Relaxed structures: Ge/GaAs0.5P0.5 on GaAs(110)

Each layer is strained to the substrate's lattice, and an alloy is one quasirandom cell.

A superlattice of the two layers (As16Ga32Ge64P16), relaxed in r2SCAN:
128
Lattice="7.9917 0 0 0 11.302 0 0 0 31.5138" pbc="T T T"
Ge 3.998 0.032 1.045
Ge 7.989 0.016 1.041
Ge 2.003 4.281 0.972
Ge 5.99 4.283 0.957
Ge 0 5.689 1.029
Ge 3.997 5.717 0.978
Ge 2.007 9.91 0.962
Ge 5.985 9.912 0.97
Ge 0.001 1.51 2.986
Ge 3.995 1.514 2.995
Ge 2.001 2.932 3.008
Ge 5.991 2.928 2.993
Ge 0.002 7.158 2.992
Ge 3.994 7.16 2.972
Ge 1.998 8.575 3.003
Ge 5.993 8.569 3.006
Ge 0 0.092 4.986
Ge 3.996 0.089 4.989
Ge 1.997 4.324 5.011
Ge 5.995 4.324 4.999
Ge 0 5.738 4.99
Ge 3.996 5.736 4.974
Ge 1.998 9.979 5.002
Ge 5.994 9.977 5.004
Ge -0.001 1.499 6.988
Ge 3.997 1.498 6.991
Ge 1.998 2.912 7.006
Ge 5.993 2.913 6.999
Ge -0.001 7.152 6.989
Ge 3.996 7.151 6.978
Ge 1.998 8.565 6.998
Ge 5.994 8.566 7.004
Ge 0 0.085 8.983
Ge 3.996 0.087 8.99
Ge 1.999 4.328 9
Ge 5.993 4.327 8.996
Ge 0 5.74 8.988
Ge 3.996 5.741 8.982
Ge 1.999 9.974 8.998
Ge 5.993 9.973 9.009
Ge 0 1.503 10.973
Ge 3.995 1.502 10.985
Ge 1.998 2.918 10.999
Ge 5.994 2.915 10.996
Ge 0.001 7.148 10.99
Ge 3.995 7.147 10.987
Ge 1.998 8.563 10.999
Ge 5.993 8.56 11.015
Ge -0.001 0.103 12.969
Ge 3.996 0.099 12.984
Ge 1.996 4.331 13.004
Ge 5.995 4.334 12.995
Ge 3.998 5.747 12.993
Ge 7.989 5.752 12.995
Ge 1.997 9.988 12.993
Ge 5.995 9.989 13.013
Ge 2 8.51 14.948
Ge 4.005 1.436 15.025
Ge 7.983 1.433 15.011
Ge 1.998 2.846 14.958
Ge 5.993 2.862 14.954
Ge 4 7.108 15.023
Ge 7.988 7.105 15.032
Ge 5.991 8.537 14.999
Ga 7.935 11.219 16.921
As 2.006 4.206 16.996
As 5.986 4.21 17.008
Ga 0 5.652 16.99
Ga 3.996 5.669 16.99
As 2.004 9.842 17.002
P 5.987 9.827 16.99
Ga 4.053 11.258 16.968
P 4.014 1.301 18.926
As 7.976 1.308 18.928
Ga 2.05 2.662 18.9
P 4.012 7.011 18.947
P 7.976 7.009 18.93
Ga 1.999 8.328 18.949
Ga 5.992 8.38 18.903
Ga 5.944 2.716 18.959
As 2.012 4.191 20.811
P 5.977 4.189 20.823
Ga 7.938 5.56 20.799
P 2.013 9.787 20.822
P 5.98 9.791 20.823
Ga 7.99 11.11 20.846
Ga 3.998 11.155 20.8
Ga 4.047 5.608 20.858
Ga 5.991 2.779 22.727
Ga 2.05 8.382 22.729
As 4.01 1.317 22.77
As 7.976 1.316 22.772
Ga 1.998 2.732 22.768
P 4.011 7.015 22.78
As 7.979 7.013 22.773
Ga 5.943 8.426 22.772
As 2.013 4.186 24.728
As 5.979 4.188 24.73
Ga 3.998 5.651 24.729
As 2.01 9.796 24.728
P 5.978 9.792 24.722
Ga 7.936 11.162 24.732
Ga 7.991 5.604 24.775
Ga 4.047 11.205 24.771
Ga 5.991 8.383 26.644
P 4.013 1.31 26.68
As 7.978 1.315 26.692
Ga 2.053 2.68 26.655
Ga 5.941 2.729 26.703
P 4.01 7.017 26.676
P 7.976 7.014 26.677
Ga 1.999 8.338 26.699
Ga 7.941 5.547 28.543
As 2.013 4.186 28.569
P 5.976 4.184 28.57
Ga 4.044 5.6 28.591
P 2.014 9.779 28.576
P 5.978 9.78 28.56
Ga -0.001 11.095 28.608
Ga 3.998 11.146 28.552
As 4.003 1.36 30.496
As 7.984 1.355 30.508
Ga 5.993 2.83 30.517
P 4.005 7.027 30.508
As 7.985 7.04 30.496
Ga 2.056 8.432 30.527
Ga 5.939 8.446 30.527
Ga 1.998 2.788 30.567
